Relaxed structures from a DFT study of Y in place of Hf paired with a vacancy of O at the 180° domain wall on (100) in polar orthorhombic (Pca21) Hf0.5Zr0.5O2

They can include metastable forms and reference structures, such as a clean host or a free molecule. Learned potentials proposed many of the starting structures, and made any amorphous part.

The defect with the wall at one place (Hf31O127YZr32, charge +1), relaxed in r2SCAN+rVV10:
191
Lattice="5.0629 5.039 0 -5.0629 5.039 0 -0.0854 -0.0874 41.9046" pbc="T T T"
Hf -4.934 4.949 0.186
Hf 0.129 4.949 0.186
O -2.817 5.792 0.587
O 2.247 5.792 0.587
O -1.21 3.442 1.257
O -1.21 8.481 1.257
O 1.304 3.603 1.368
O 1.304 8.642 1.368
O -0.465 0.814 1.924
O -0.465 5.854 1.923
Zr -2.406 4.915 2.465
Zr 2.657 4.915 2.465
Hf 0.082 2.578 2.795
Hf 0.082 7.617 2.795
O -3.094 6.663 3.227
O 1.969 6.663 3.227
O -1.16 3.951 3.859
O 3.903 3.951 3.859
O -3.712 3.936 3.997
O 1.351 3.936 3.997
O -0.589 1.572 4.514
O -0.589 6.611 4.513
Zr -2.447 2.563 5.073
Zr -2.447 7.601 5.073
Hf 0.083 4.904 5.409
Hf 0.083 9.943 5.409
O -3.14 5.878 5.88
O 1.923 5.878 5.88
O -1.178 3.531 6.46
O -1.178 8.57 6.46
O 1.337 3.536 6.625
O 1.337 8.575 6.625
O -0.61 0.864 7.136
O -0.61 5.903 7.136
Zr -2.458 4.908 7.693
Zr 2.605 4.908 7.693
Hf 0.067 2.564 8.025
Hf 0.067 7.603 8.025
O -3.163 6.623 8.513
O 1.9 6.623 8.513
O -1.193 3.928 9.079
O 3.87 3.928 9.079
O -3.74 3.929 9.251
O 1.323 3.928 9.251
O -0.628 1.557 9.758
O -0.628 6.595 9.758
Zr -2.476 2.549 10.312
Zr -2.475 7.588 10.312
Hf 0.051 4.895 10.643
Hf 0.051 9.934 10.643
O -3.18 5.873 11.142
O 1.882 5.873 11.142
O -1.208 3.528 11.701
O -1.207 8.567 11.699
O 1.307 3.525 11.876
O 1.307 8.563 11.875
O -0.646 0.857 12.383
O -0.646 5.896 12.383
Zr -2.49 4.899 12.931
Zr 2.573 4.9 12.931
Hf 0.036 2.555 13.262
Hf 0.036 7.593 13.262
O -3.198 6.612 13.767
O 1.865 6.611 13.769
O -1.224 3.915 14.326
O 3.839 3.914 14.321
O -3.771 3.921 14.498
O 1.292 3.92 14.503
O -0.662 1.546 15.007
O -0.661 6.584 15.009
Zr -2.507 2.538 15.55
Zr -2.507 7.577 15.549
Hf 0.019 4.883 15.884
Hf 0.019 9.924 15.879
O -3.212 5.861 16.392
O 1.847 5.865 16.397
O -1.239 8.562 16.938
O -1.24 3.52 16.954
O 1.273 3.512 17.129
O 1.275 8.546 17.119
O -0.676 0.854 17.634
O -0.681 5.885 17.638
Zr -2.525 4.892 18.165
Zr 2.544 4.89 18.167
Hf 0.003 2.548 18.511
Hf 0.006 7.581 18.497
O -3.232 6.607 19.015
O 1.829 6.594 19.033
O 3.817 3.898 19.544
O -1.258 3.91 19.589
O -3.804 3.929 19.722
O 1.268 3.927 19.759
O -0.703 1.532 20.272
O -0.674 6.582 20.288
Zr -2.556 2.536 20.784
Zr 2.534 2.544 20.777
Hf -0.02 4.857 21.148
Hf 0.009 9.918 21.109
O -3.247 5.897 21.654
O 1.782 5.905 21.742
O -1.304 8.626 22.14
O -1.261 3.422 22.213
O 1.292 8.589 22.301
O 1.244 3.492 22.379
O -0.742 5.726 22.918
O -0.637 0.802 22.982
Zr -2.555 4.877 23.38
Zr 2.557 4.858 23.411
Hf -0.002 2.54 23.735
Y 0.005 7.547 23.745
O -3.215 6.619 24.303
O 1.94 6.513 24.475
O -1.275 3.861 24.851
O 3.768 3.962 24.94
O -3.756 3.945 25.015
O 1.25 3.918 24.956
O -0.666 1.631 25.776
O -0.659 6.6 25.854
Zr 2.532 2.534 26.056
Zr -2.578 2.557 26.068
Hf 0.017 4.782 26.272
Hf -4.991 4.901 26.347
O -3.033 5.763 26.808
O 1.606 5.894 27.178
O 1.173 3.359 27.55
O 3.712 3.762 27.533
O -1.305 3.862 27.604
O 1.184 8.42 27.588
O 0.131 0.688 28.331
Zr 2.454 4.897 28.727
Zr -2.789 4.979 28.685
Hf -0.151 2.58 28.991
Hf -0.129 7.797 29.042
O -1.877 6.672 29.292
O 3.015 6.733 29.401
O 1.167 3.993 30.048
O -1.364 3.93 30.232
O 3.728 3.924 30.248
O -3.922 4.001 30.152
O 0.592 6.552 30.504
O 0.624 1.613 30.715
Zr -2.631 2.594 31.283
Zr 2.415 2.586 31.314
Hf -0.099 4.923 31.6
Hf 4.983 4.962 31.674
O -1.93 5.913 32.047
O 3.136 5.908 32.062
O 1.163 3.562 32.657
O 1.157 8.586 32.675
O -1.349 3.577 32.829
O -1.358 8.62 32.839
O 0.611 0.911 33.343
O 0.599 5.966 33.271
Zr -2.614 4.925 33.927
Zr 2.431 4.943 33.917
Hf -0.099 2.601 34.259
Hf -0.096 7.635 34.252
O -1.93 6.653 34.701
O 3.13 6.662 34.702
O -3.9 3.969 35.283
O 1.158 3.971 35.273
O -1.354 3.96 35.447
O 3.706 3.961 35.445
O 0.578 1.595 35.97
O 0.588 6.62 35.951
Zr -2.63 2.587 36.542
Zr 2.434 2.589 36.537
Hf -0.098 4.932 36.88
Hf -0.099 9.97 36.876
O -1.948 5.895 37.33
O 3.112 5.893 37.33
O 1.159 3.562 37.904
O 1.157 8.598 37.905
O -1.362 3.546 38.043
O -1.362 8.584 38.042
O 0.534 0.861 38.626
O 0.536 5.904 38.622
Zr -2.613 4.92 39.155
Zr 2.451 4.919 39.155
Hf -0.137 2.588 39.486
Hf -0.137 7.629 39.487
O -2.094 6.727 39.917
O 2.969 6.727 39.916
O -3.833 3.865 40.538
O 1.229 3.865 40.537
O -1.289 4.083 40.639
O 3.774 4.083 40.639
O 0.193 1.671 41.277
O 0.194 6.709 41.275
Zr -2.628 2.53 41.767
Zr 2.434 2.53 41.767
